Relaxed structures from a DFT study of these cases:
- trichloro(cyclopentadienyl)hafnium adsorbed on Si(100)-(2×1), with one H on each dimer atom
- the reaction Si-H* + HfCpCl3 → Si-Cl* + HfH(C5H5)Cl2 (HfCpCl3 = trichloro(cyclopentadienyl)hafnium) on Si(100)-(2×1), with one H on each dimer atom
- the reaction HfCpCl3 → Hf(C5H5)Cl2* + Cl* (opening one of the surface's Si-Si bonds; HfCpCl3 = trichloro(cyclopentadienyl)hafnium) on Si(100)-(2×1), with one H on each dimer atom
- the reaction Si-H* + HfCpCl3 → Si-HfCl3* + CpH (HfCpCl3 = trichloro(cyclopentadienyl)hafnium) on Si(100)-(2×1), with one H on each dimer atom

They can include metastable forms and reference structures, such as a clean host or a free molecule. Learned potentials proposed many of the starting structures, and made any amorphous part.

A slab (5 C, 3 Cl, 29 H, 1 Hf and 56 Si atoms), relaxed in r2SCAN+rVV10 with the first 32 atoms held:
94
Lattice="10.8715 0 0 0 10.8715 0 0 0 30" pbc="T T F"
H 0.806 0.806 6.006
H 6.239 0.804 6
H 1.912 1.912 6.006
H 7.35 1.914 6
H 3.524 3.524 6.006
H 8.957 3.522 6
H 4.63 4.63 6.006
H 10.068 4.632 6
H 0.804 6.239 6
H 6.242 6.242 6.006
H 7.348 7.348 6.006
H 1.914 7.35 6
H 3.522 8.957 6
H 8.959 8.959 6.006
H 4.632 10.068 6
H 10.066 10.066 6.006
Si 0 0 6.928
Si 5.436 0 6.928
Si 2.718 2.718 6.928
Si 8.154 2.718 6.928
Si 0 5.436 6.928
Si 5.436 5.436 6.928
Si 2.718 8.154 6.928
Si 8.154 8.154 6.928
Si 4.077 1.359 8.287
Si 9.513 1.359 8.287
Si 1.359 4.077 8.287
Si 6.795 4.077 8.287
Si 4.077 6.795 8.287
Si 9.513 6.795 8.287
Si 1.359 9.513 8.287
Si 6.795 9.513 8.287
Si 8.133 0.021 9.644
Si 5.458 2.696 9.644
Si 10.849 2.742 9.644
Si 8.177 5.414 9.642
Si 2.693 5.461 9.644
Si 0.025 8.13 9.644
Si 5.412 8.177 9.644
Si 2.74 10.848 9.643
Si 1.358 1.358 10.917
Si 4.074 4.08 10.918
Si 6.797 6.796 10.917
Si 9.515 9.51 10.92
Si 6.795 1.359 11.08
Si 9.517 4.084 11.083
Si 1.359 6.795 11.089
Si 4.07 9.508 11.083
Si 2.713 2.72 12.232
Si 5.434 5.44 12.231
Si 8.158 8.149 12.236
Si 0.005 10.867 12.236
Si 8.158 2.722 12.473
Si 0 5.441 12.495
Si 2.713 8.154 12.495
Si 5.433 10.868 12.473
Si 9.589 1.288 13.713
Si 3.999 1.428 13.711
Si 1.429 3.998 13.733
Si 6.726 4.155 13.711
Si 4.157 6.725 13.732
Si 9.438 6.874 13.744
Si 6.866 9.437 13.713
Si 1.28 9.588 13.744
Si 2.214 0.513 14.944
Si 0.506 2.202 14.942
Si 4.945 3.209 14.921
Si 3.248 4.907 14.915
Si 7.641 5.94 14.944
Si 5.952 7.649 14.942
Si 10.339 8.686 14.949
Si 8.642 10.384 14.928
H 2.599 0.176 16.345
H 0.126 2.545 16.343
H 5.311 2.844 16.325
H 2.908 5.248 16.326
H 7.978 5.554 16.344
H 5.608 8.028 16.343
H 8.262 10.764 16.322
H 10.666 8.359 16.364
Cl 0.016 5.433 17.19
Cl 2.717 8.14 17.192
H 2.524 3.741 18.398
H 4.415 5.647 18.404
Hf 1.466 6.686 18.536
C 2.606 4.553 19.104
C 3.601 5.556 19.107
Cl 0.01 8.136 19.652
C 1.701 4.831 20.159
C 3.314 6.455 20.165
H 0.814 4.262 20.394
H 3.876 7.344 20.408
C 2.146 5.999 20.82
H 1.656 6.484 21.649

A slab (5 C, 3 Cl, 29 H, 1 Hf and 56 Si atoms), relaxed in r2SCAN+rVV10 with the first 32 atoms held:
94
Lattice="10.8715 0 0 0 10.8715 0 0 0 30" pbc="T T F"
H 0.806 0.806 6.006
H 6.239 0.804 6
H 1.912 1.912 6.006
H 7.35 1.914 6
H 3.524 3.524 6.006
H 8.957 3.522 6
H 4.63 4.63 6.006
H 10.068 4.632 6
H 0.804 6.239 6
H 6.242 6.242 6.006
H 7.348 7.348 6.006
H 1.914 7.35 6
H 3.522 8.957 6
H 8.959 8.959 6.006
H 4.632 10.068 6
H 10.066 10.066 6.006
Si 0 0 6.928
Si 5.436 0 6.928
Si 2.718 2.718 6.928
Si 8.154 2.718 6.928
Si 0 5.436 6.928
Si 5.436 5.436 6.928
Si 2.718 8.154 6.928
Si 8.154 8.154 6.928
Si 4.077 1.359 8.287
Si 9.513 1.359 8.287
Si 1.359 4.077 8.287
Si 6.795 4.077 8.287
Si 4.077 6.795 8.287
Si 9.513 6.795 8.287
Si 1.359 9.513 8.287
Si 6.795 9.513 8.287
Si 8.132 0.024 9.645
Si 5.459 2.696 9.644
Si 10.848 2.74 9.643
Si 8.175 5.413 9.642
Si 2.695 5.461 9.645
Si 0.025 8.132 9.644
Si 5.411 8.177 9.644
Si 2.741 10.846 9.642
Si 1.356 1.352 10.915
Si 4.08 4.082 10.919
Si 6.793 6.794 10.917
Si 9.517 9.514 10.919
Si 6.794 1.359 11.084
Si 9.511 4.078 11.081
Si 1.363 6.801 11.087
Si 4.073 9.51 11.086
Si 2.719 2.713 12.22
Si 5.437 5.441 12.242
Si 8.154 8.154 12.226
Si 0.005 10.867 12.243
Si 8.153 2.72 12.484
Si 10.869 5.441 12.476
Si 2.718 8.157 12.501
Si 5.433 10.868 12.48
Si 9.587 1.285 13.724
Si 3.998 1.433 13.715
Si 1.432 3.999 13.701
Si 6.722 4.154 13.73
Si 4.161 6.729 13.743
Si 9.434 6.871 13.719
Si 6.869 9.432 13.716
Si 1.282 9.589 13.753
Si 0.505 2.221 14.935
Si 4.932 3.212 14.939
Si 3.232 4.911 14.909
Si 7.654 5.941 14.949
Si 10.345 8.663 14.948
Si 8.649 10.369 14.937
Si 2.211 0.523 14.951
Si 5.96 7.649 14.959
H 0.132 2.616 16.329
H 5.289 2.829 16.336
H 2.821 5.257 16.297
H 8.048 5.566 16.34
H 8.266 10.745 16.331
H 2.594 0.19 16.353
H 5.621 8.053 16.351
H 10.677 8.277 16.351
Cl 2.685 8.159 17.213
H 0.599 5.613 17.392
H 2.306 3.706 18.214
Cl 5.082 5.49 18.346
C 0.991 5.496 18.391
C 1.887 4.492 18.824
Hf 3.128 6.638 18.935
C 0.727 6.35 19.49
H 0.099 7.228 19.469
C 2.179 4.725 20.191
C 1.454 5.868 20.603
Cl 3.858 8.038 20.657
H 2.855 4.144 20.801
H 1.483 6.316 21.583

A slab (5 C, 3 Cl, 29 H, 1 Hf and 56 Si atoms), relaxed in r2SCAN+rVV10 with the first 32 atoms held:
94
Lattice="10.8715 0 0 0 10.8715 0 0 0 30" pbc="T T F"
H 0.806 0.806 6.006
H 6.239 0.804 6
H 1.912 1.912 6.006
H 7.35 1.914 6
H 3.524 3.524 6.006
H 8.957 3.522 6
H 4.63 4.63 6.006
H 10.068 4.632 6
H 0.804 6.239 6
H 6.242 6.242 6.006
H 7.348 7.348 6.006
H 1.914 7.35 6
H 3.522 8.957 6
H 8.959 8.959 6.006
H 4.632 10.068 6
H 10.066 10.066 6.006
Si 0 0 6.928
Si 5.436 0 6.928
Si 2.718 2.718 6.928
Si 8.154 2.718 6.928
Si 0 5.436 6.928
Si 5.436 5.436 6.928
Si 2.718 8.154 6.928
Si 8.154 8.154 6.928
Si 4.077 1.359 8.287
Si 9.513 1.359 8.287
Si 1.359 4.077 8.287
Si 6.795 4.077 8.287
Si 4.077 6.795 8.287
Si 9.513 6.795 8.287
Si 1.359 9.513 8.287
Si 6.795 9.513 8.287
Si 8.131 0.022 9.643
Si 5.458 2.695 9.642
Si 10.849 2.743 9.645
Si 8.179 5.414 9.644
Si 2.693 5.459 9.644
Si 0.024 8.128 9.642
Si 5.414 8.177 9.644
Si 2.741 10.85 9.644
Si 1.362 1.364 10.918
Si 4.075 4.076 10.916
Si 6.798 6.796 10.919
Si 9.511 9.507 10.915
Si 6.794 1.36 11.08
Si 9.518 4.083 11.087
Si 1.355 6.792 11.086
Si 4.075 9.511 11.083
Si 2.719 2.723 12.24
Si 5.434 5.436 12.228
Si 8.159 8.149 12.241
Si 0.001 10.867 12.221
Si 5.435 0.002 12.48
Si 8.153 2.723 12.476
Si 0 5.439 12.501
Si 2.714 8.149 12.481
Si 9.587 1.282 13.704
Si 4.005 1.434 13.725
Si 1.444 4.009 13.742
Si 6.716 4.154 13.718
Si 4.148 6.713 13.72
Si 6.868 9.439 13.72
Si 1.28 9.587 13.717
Si 9.436 6.874 13.751
Si 2.219 0.494 14.937
Si 0.519 2.191 14.91
Si 4.938 3.22 14.946
Si 7.625 5.95 14.942
Si 5.929 7.654 14.935
Si 8.656 10.375 14.933
Si 3.241 4.926 14.96
Si 10.362 8.68 14.952
H 2.58 0.12 16.336
H 0.124 2.533 16.303
H 5.329 2.842 16.338
H 7.954 5.569 16.346
H 5.552 8.029 16.331
H 8.276 10.767 16.325
H 2.903 5.313 16.358
H 10.743 8.349 16.354
H 8.625 3.006 16.977
Cl 10.834 5.472 17.131
C 8.822 2.916 18.035
H 10.046 1.06 18.169
C 9.568 1.893 18.662
Cl 1.968 2.71 18.676
Hf 0.015 3.975 18.93
H 7.844 4.737 18.865
C 8.408 3.831 19.035
C 9.616 2.174 20.051
C 8.89 3.367 20.28
Cl 0.525 5.368 20.734
H 10.135 1.591 20.797
H 8.761 3.856 21.232

A slab (5 C, 3 Cl, 29 H, 1 Hf and 56 Si atoms), relaxed in r2SCAN+rVV10 with the first 32 atoms held:
94
Lattice="10.8715 0 0 0 10.8715 0 0 0 30" pbc="T T F"
H 0.806 0.806 6.006
H 6.239 0.804 6
H 1.912 1.912 6.006
H 7.35 1.914 6
H 3.524 3.524 6.006
H 8.957 3.522 6
H 4.63 4.63 6.006
H 10.068 4.632 6
H 0.804 6.239 6
H 6.242 6.242 6.006
H 7.348 7.348 6.006
H 1.914 7.35 6
H 3.522 8.957 6
H 8.959 8.959 6.006
H 4.632 10.068 6
H 10.066 10.066 6.006
Si 0 0 6.928
Si 5.436 0 6.928
Si 2.718 2.718 6.928
Si 8.154 2.718 6.928
Si 0 5.436 6.928
Si 5.436 5.436 6.928
Si 2.718 8.154 6.928
Si 8.154 8.154 6.928
Si 4.077 1.359 8.287
Si 9.513 1.359 8.287
Si 1.359 4.077 8.287
Si 6.795 4.077 8.287
Si 4.077 6.795 8.287
Si 9.513 6.795 8.287
Si 1.359 9.513 8.287
Si 6.795 9.513 8.287
Si 8.13 0.022 9.643
Si 5.458 2.695 9.642
Si 10.849 2.743 9.645
Si 8.179 5.414 9.644
Si 2.693 5.458 9.644
Si 0.024 8.128 9.642
Si 5.414 8.177 9.645
Si 2.742 10.85 9.644
Si 1.362 1.364 10.919
Si 4.075 4.076 10.917
Si 6.799 6.796 10.919
Si 9.51 9.506 10.914
Si 6.793 1.36 11.081
Si 9.517 4.082 11.087
Si 1.355 6.792 11.086
Si 4.076 9.513 11.084
Si 2.719 2.723 12.243
Si 5.436 5.436 12.226
Si 8.159 8.149 12.243
Si 0.001 10.866 12.219
Si 5.435 0.002 12.484
Si 8.152 2.723 12.476
Si 0 5.439 12.501
Si 2.716 8.15 12.48
Si 9.586 1.281 13.701
Si 4.004 1.436 13.731
Si 1.444 4.011 13.743
Si 6.716 4.154 13.719
Si 4.152 6.715 13.716
Si 6.869 9.439 13.725
Si 1.28 9.586 13.715
Si 9.436 6.871 13.752
Si 2.215 0.494 14.938
Si 0.514 2.192 14.907
Si 4.937 3.224 14.949
Si 7.628 5.945 14.948
Si 5.932 7.651 14.938
Si 8.66 10.374 14.935
Si 3.243 4.932 14.959
Si 10.365 8.676 14.952
H 2.572 0.11 16.336
H 0.103 2.54 16.295
H 5.332 2.848 16.34
H 5.55 8.026 16.332
H 8.287 10.769 16.329
H 2.904 5.337 16.35
H 7.961 5.559 16.35
H 10.749 8.34 16.353
Cl 10.836 5.432 17.214
H 8.762 2.869 17.4
H 10.481 0.968 18.208
Cl 2.385 2.762 18.322
C 9.163 2.754 18.396
C 10.067 1.754 18.821
Hf 0.431 3.904 18.927
C 8.905 3.608 19.496
H 8.275 4.485 19.48
C 10.369 1.989 20.185
C 9.643 3.129 20.604
Cl 1.175 5.296 20.649
H 0.181 1.412 20.789
H 9.679 3.578 21.583

A slab (5 C, 3 Cl, 29 H, 1 Hf and 56 Si atoms), relaxed in r2SCAN+rVV10 with the first 32 atoms held:
94
Lattice="10.8715 0 0 0 10.8715 0 0 0 30" pbc="T T F"
H 0.806 0.806 6.006
H 6.239 0.804 6
H 1.912 1.912 6.006
H 7.35 1.914 6
H 3.524 3.524 6.006
H 8.957 3.522 6
H 4.63 4.63 6.006
H 10.068 4.632 6
H 0.804 6.239 6
H 6.242 6.242 6.006
H 7.348 7.348 6.006
H 1.914 7.35 6
H 3.522 8.957 6
H 8.959 8.959 6.006
H 4.632 10.068 6
H 10.066 10.066 6.006
Si 0 0 6.928
Si 5.436 0 6.928
Si 2.718 2.718 6.928
Si 8.154 2.718 6.928
Si 0 5.436 6.928
Si 5.436 5.436 6.928
Si 2.718 8.154 6.928
Si 8.154 8.154 6.928
Si 4.077 1.359 8.287
Si 9.513 1.359 8.287
Si 1.359 4.077 8.287
Si 6.795 4.077 8.287
Si 4.077 6.795 8.287
Si 9.513 6.795 8.287
Si 1.359 9.513 8.287
Si 6.795 9.513 8.287
Si 8.132 0.023 9.645
Si 5.459 2.696 9.644
Si 10.849 2.74 9.643
Si 8.176 5.413 9.642
Si 2.696 5.461 9.645
Si 0.025 8.132 9.644
Si 5.411 8.177 9.644
Si 2.741 10.846 9.642
Si 1.357 1.352 10.915
Si 4.08 4.082 10.919
Si 6.793 6.794 10.916
Si 9.516 9.514 10.919
Si 6.794 1.358 11.084
Si 9.512 4.078 11.08
Si 1.364 6.801 11.087
Si 4.073 9.509 11.086
Si 2.719 2.713 12.22
Si 5.437 5.441 12.241
Si 8.153 8.154 12.227
Si 0.005 10.867 12.243
Si 8.153 2.719 12.481
Si -0.001 5.441 12.475
Si 2.718 8.157 12.502
Si 5.433 10.867 12.481
Si 9.586 1.285 13.722
Si 3.998 1.433 13.716
Si 1.433 3.999 13.702
Si 6.723 4.152 13.727
Si 4.162 6.727 13.743
Si 9.434 6.871 13.718
Si 6.868 9.431 13.719
Si 1.282 9.591 13.752
Si 0.504 2.222 14.934
Si 4.935 3.211 14.937
Si 3.235 4.909 14.908
Si 7.656 5.938 14.947
Si 10.344 8.665 14.945
Si 8.648 10.37 14.937
Si 2.209 0.525 14.952
Si 5.961 7.645 14.96
H 0.128 2.616 16.327
H 5.296 2.832 16.335
H 2.831 5.252 16.299
H 8.049 5.561 16.339
H 10.673 8.279 16.349
H 8.268 10.745 16.332
H 2.591 0.195 16.355
H 5.625 8.04 16.356
Cl 2.691 8.196 17.136
H 0.547 5.662 17.156
H 2.101 3.755 18.241
C 0.83 5.584 18.195
Cl 4.89 5.478 18.5
C 1.646 4.58 18.767
Hf 2.934 6.696 18.915
H 10.752 7.388 19.09
C 0.476 6.496 19.219
C 1.799 4.873 20.144
C 1.068 6.052 20.424
Cl 3.566 8.098 20.673
H 2.389 4.307 20.85
H 1.007 6.547 21.38

A slab (5 C, 3 Cl, 29 H, 1 Hf and 56 Si atoms), relaxed in r2SCAN+rVV10 with the first 32 atoms held:
94
Lattice="10.8715 0 0 0 10.8715 0 0 0 30" pbc="T T F"
H 0.806 0.806 6.006
H 6.239 0.804 6
H 1.912 1.912 6.006
H 7.35 1.914 6
H 3.524 3.524 6.006
H 8.957 3.522 6
H 4.63 4.63 6.006
H 10.068 4.632 6
H 0.804 6.239 6
H 6.242 6.242 6.006
H 7.348 7.348 6.006
H 1.914 7.35 6
H 3.522 8.957 6
H 8.959 8.959 6.006
H 4.632 10.068 6
H 10.066 10.066 6.006
Si 0 0 6.928
Si 5.436 0 6.928
Si 2.718 2.718 6.928
Si 8.154 2.718 6.928
Si 0 5.436 6.928
Si 5.436 5.436 6.928
Si 2.718 8.154 6.928
Si 8.154 8.154 6.928
Si 4.077 1.359 8.287
Si 9.513 1.359 8.287
Si 1.359 4.077 8.287
Si 6.795 4.077 8.287
Si 4.077 6.795 8.287
Si 9.513 6.795 8.287
Si 1.359 9.513 8.287
Si 6.795 9.513 8.287
Si 8.132 0.022 9.644
Si 5.457 2.697 9.644
Si 10.849 2.742 9.643
Si 8.178 5.413 9.644
Si 2.693 5.46 9.645
Si 0.025 8.129 9.644
Si 5.413 8.176 9.642
Si 2.741 10.848 9.644
Si 1.36 1.362 10.917
Si 4.074 4.079 10.92
Si 6.794 6.794 10.917
Si 9.514 9.51 10.918
Si 6.795 1.36 11.08
Si 9.519 4.082 11.084
Si 1.358 6.792 11.089
Si 4.073 9.507 11.082
Si 0.004 -0.001 12.229
Si 2.713 2.723 12.238
Si 5.432 5.44 12.235
Si 8.155 8.149 12.233
Si 8.158 2.723 12.475
Si 0.004 5.434 12.499
Si 2.718 8.148 12.49
Si 5.432 10.87 12.474
Si 9.592 1.29 13.712
Si 4.002 1.431 13.715
Si 1.438 4.001 13.749
Si 6.723 4.154 13.714
Si 4.15 6.715 13.739
Si 9.431 6.865 13.736
Si 6.863 9.436 13.713
Si 1.29 9.592 13.725
Si 2.216 0.509 14.941
Si 0.507 2.199 14.946
Si 4.947 3.208 14.93
Si 7.631 5.945 14.945
Si 5.941 7.653 14.943
Si 10.347 8.684 14.913
Si 8.647 10.38 14.922
Si 3.25 4.907 14.952
H 2.595 0.155 16.34
H 0.122 2.53 16.348
H 5.329 2.828 16.323
H 7.97 5.567 16.347
H 5.592 8.038 16.342
H 10.702 8.347 16.321
H 8.283 10.745 16.326
H 2.928 5.245 16.366
Cl 10.857 5.423 17.114
Cl 2.645 8.143 17.373
H 9.068 7.958 18.203
H 0.107 9.821 18.501
Hf 1.107 6.858 18.584
C 9.805 7.994 18.991
C 10.811 8.974 19.148
Cl 2.49 5.394 19.773
C 9.963 7.034 20.022
H 9.365 6.145 20.153
C 0.723 8.621 20.275
H 1.588 9.157 20.637
C 0.191 7.427 20.82
H 0.581 6.89 21.669

A molecule (5 C, 2 Cl, 6 H and 1 Hf atoms), relaxed in r2SCAN+rVV10:
14
pbc="F F F"
H 0.636 -0.226 -2.37
Hf 1.162 0.136 -0.674
C -1.095 0.947 -0.054
C -1.275 -0.353 -0.585
C -0.639 -1.269 0.287
C -0.062 -0.537 1.35
C -0.345 0.836 1.138
H -1.433 1.869 -0.504
H -1.801 -0.601 -1.492
H -0.567 -2.336 0.145
H 0.513 -0.949 2.165
H -0.023 1.655 1.763
Cl 2.088 2.266 -0.864
Cl 2.841 -1.438 -0.306

A slab (3 Cl, 23 H, 1 Hf and 56 Si atoms), relaxed in r2SCAN+rVV10 with the first 32 atoms held:
83
Lattice="10.8715 0 0 0 10.8715 0 0 0 30" pbc="T T F"
H 0.806 0.806 6.006
H 6.239 0.804 6
H 1.912 1.912 6.006
H 7.35 1.914 6
H 3.524 3.524 6.006
H 8.957 3.522 6
H 4.63 4.63 6.006
H 10.068 4.632 6
H 0.804 6.239 6
H 6.242 6.242 6.006
H 7.348 7.348 6.006
H 1.914 7.35 6
H 3.522 8.957 6
H 8.959 8.959 6.006
H 4.632 10.068 6
H 10.066 10.066 6.006
Si 0 0 6.928
Si 5.436 0 6.928
Si 2.718 2.718 6.928
Si 8.154 2.718 6.928
Si 0 5.436 6.928
Si 5.436 5.436 6.928
Si 2.718 8.154 6.928
Si 8.154 8.154 6.928
Si 4.077 1.359 8.287
Si 9.513 1.359 8.287
Si 1.359 4.077 8.287
Si 6.795 4.077 8.287
Si 4.077 6.795 8.287
Si 9.513 6.795 8.287
Si 1.359 9.513 8.287
Si 6.795 9.513 8.287
Si 8.13 0.023 9.643
Si 5.463 2.694 9.642
Si 10.849 2.742 9.646
Si 8.178 5.412 9.643
Si 2.694 5.458 9.642
Si 0.023 8.129 9.644
Si 5.412 8.179 9.644
Si 2.738 10.851 9.644
Si 1.358 1.361 10.924
Si 4.081 4.078 10.911
Si 6.796 6.795 10.914
Si 9.51 9.511 10.916
Si 6.799 1.361 11.086
Si 9.513 4.078 11.088
Si 1.356 6.79 11.085
Si 4.073 9.516 11.083
Si 10.864 0.001 12.234
Si 2.726 2.719 12.231
Si 5.435 5.439 12.225
Si 8.156 8.15 12.231
Si 5.435 0.004 12.482
Si 8.155 2.722 12.493
Si 10.869 5.435 12.495
Si 2.712 8.154 12.479
Si 9.585 1.278 13.737
Si 4.007 1.445 13.729
Si 1.448 3.997 13.722
Si 6.713 4.16 13.723
Si 4.151 6.723 13.713
Si 9.432 6.872 13.737
Si 6.869 9.436 13.713
Si 1.267 9.582 13.719
Si 2.208 0.5 14.919
Si 3.229 4.941 14.943
Si 7.63 5.952 14.943
Si 5.932 7.656 14.934
Si 8.646 10.361 14.948
Si 0.501 2.222 14.966
Si 4.932 3.235 14.953
Si 10.356 8.663 14.957
H 2.582 0.097 16.31
H 5.33 2.859 16.341
H 2.84 5.343 16.327
H 7.98 5.581 16.343
H 5.551 8.037 16.326
H 10.741 8.289 16.35
H 8.237 10.733 16.333
Hf 0.493 2.592 17.589
Cl 10.224 4.55 17.986
Cl 2.707 2.762 18.216
Cl 10.328 0.727 18.454

A slab (3 Cl, 23 H, 1 Hf and 56 Si atoms), relaxed in r2SCAN+rVV10 with the first 32 atoms held:
83
Lattice="10.8715 0 0 0 10.8715 0 0 0 30" pbc="T T F"
H 0.806 0.806 6.006
H 6.239 0.804 6
H 1.912 1.912 6.006
H 7.35 1.914 6
H 3.524 3.524 6.006
H 8.957 3.522 6
H 4.63 4.63 6.006
H 10.068 4.632 6
H 0.804 6.239 6
H 6.242 6.242 6.006
H 7.348 7.348 6.006
H 1.914 7.35 6
H 3.522 8.957 6
H 8.959 8.959 6.006
H 4.632 10.068 6
H 10.066 10.066 6.006
Si 0 0 6.928
Si 5.436 0 6.928
Si 2.718 2.718 6.928
Si 8.154 2.718 6.928
Si 0 5.436 6.928
Si 5.436 5.436 6.928
Si 2.718 8.154 6.928
Si 8.154 8.154 6.928
Si 4.077 1.359 8.287
Si 9.513 1.359 8.287
Si 1.359 4.077 8.287
Si 6.795 4.077 8.287
Si 4.077 6.795 8.287
Si 9.513 6.795 8.287
Si 1.359 9.513 8.287
Si 6.795 9.513 8.287
Si 8.131 0.024 9.643
Si 5.462 2.694 9.643
Si 10.849 2.741 9.646
Si 8.179 5.411 9.643
Si 2.695 5.459 9.643
Si 0.024 8.128 9.643
Si 5.411 8.179 9.644
Si 2.738 10.852 9.644
Si 1.358 1.361 10.924
Si 4.08 4.079 10.913
Si 6.796 6.794 10.913
Si 9.511 9.51 10.913
Si 6.798 1.361 11.085
Si 9.513 4.077 11.088
Si 1.358 6.791 11.085
Si 4.073 9.517 11.084
Si 2.723 2.723 12.232
Si 5.438 5.437 12.227
Si 8.153 8.151 12.227
Si 10.866 10.868 12.232
Si 5.434 0.005 12.482
Si 8.154 2.721 12.493
Si 10.869 5.435 12.493
Si 2.713 8.155 12.482
Si 9.586 1.273 13.728
Si 4.008 1.45 13.726
Si 1.446 4.004 13.727
Si 6.715 4.159 13.728
Si 4.155 6.722 13.713
Si 9.431 6.874 13.729
Si 6.868 9.435 13.712
Si 1.268 9.582 13.725
Si 2.207 0.51 14.915
Si 3.229 4.945 14.945
Si 7.638 5.952 14.945
Si 5.937 7.653 14.937
Si 8.644 10.361 14.945
Si 0.492 2.227 14.961
Si 4.93 3.237 14.956
Si 10.352 8.661 14.956
H 2.588 0.127 16.312
H 5.319 2.856 16.345
H 2.846 5.353 16.327
H 8.006 5.582 16.342
H 5.554 8.036 16.328
H 10.734 8.275 16.346
H 8.234 10.743 16.327
Hf 0.433 2.297 17.604
Cl 9.754 3.883 18.211
Cl 10.675 0.18 18.269
Cl 2.566 2.886 18.256
